Relaxed crystal structures

SiC (P42/mnm), relaxed in r2SCAN:
{"group": "P4_2/mnm", "cell": {"a": 5.289, "c": 3.077}, "sites": [["Si", "4f", 0.1753, 0.1753, 0], ["C", "4g", 0.185, 0.815, 0]]}

SiC (P-3m1), relaxed in r2SCAN:
{"group": "P-3m1", "cell": {"a": 3.084, "c": 15.374}, "sites": [["Si", "2c", 0, 0, 0.0775], ["C", "2d", "1/3", "2/3", 0.119], ["Si", "2d", "1/3", "2/3", 0.2417], ["C", "2d", "2/3", "1/3", 0.2824], ["Si", "2d", "2/3", "1/3", 0.4051], ["C", "2c", 0, 0, 0.4471]]}

SiC (P-3m1), no spin, relaxed in r2SCAN:
{"group": "P-3m1", "cell": {"a": 3.082, "c": 30.463}, "sites": [["Si", "2c", 0, 0, 0.0391], ["C", "2d", "1/3", "2/3", 0.0601], ["Si", "2d", "1/3", "2/3", 0.122], ["C", "2d", "2/3", "1/3", 0.1426], ["Si", "2d", "2/3", "1/3", 0.2045], ["C", "2c", 0, 0, 0.2252], ["Si", "2c", 0, 0, 0.2871], ["C", "2d", "1/3", "2/3", 0.3077], ["Si", "2d", "1/3", "2/3", 0.3696], ["C", "2d", "2/3", "1/3", 0.3902], ["Si", "2d", "2/3", "1/3", 0.4521], ["C", "2c", 0, 0, 0.4733]]}

Si15C17 (P-42m), relaxed in r2SCAN:
{"group": "P-42m", "cell": {"a": 8.627, "c": 4.312}, "sites": [["C", "1a", 0, 0, 0], ["Si", "2e", 0.5, 0, 0], ["Si", "1d", 0.5, 0.5, 0], ["Si", "4n", 0.2457, 0.2457, -0.0035], ["Si", "4k", 0.2424, 0, 0.5], ["Si", "4j", 0.2493, 0.5, 0.5], ["C", "4n", 0.1116, 0.1116, 0.2229], ["C", "4n", 0.3728, 0.3728, 0.2494], ["C", "8o", 0.3731, 0.1246, 0.7458]]}

SiC (Pa-3), relaxed in r2SCAN:
{"group": "Pa-3", "cell": {"a": 5.425}, "sites": [["Si", "8c", 0.1578, 0.1578, 0.1578], ["C", "8c", 0.3507, 0.3507, 0.3507]]}

SiC (Pbam), relaxed in r2SCAN:
{"group": "Pbam", "cell": {"a": 5.08, "b": 21.343, "c": 3.078}, "sites": [["Si", "4g", 0.1764, 0.044, 0], ["C", "4g", 0.8012, 0.044, 0], ["Si", "4h", 0.6759, 0.0834, 0.5], ["C", "4h", 0.3038, 0.0838, 0.5], ["Si", "4h", 0.1764, 0.1671, 0.5], ["C", "4h", 0.8013, 0.1668, 0.5], ["Si", "4g", 0.677, 0.2083, 0], ["C", "4g", 0.3015, 0.2084, 0]]}
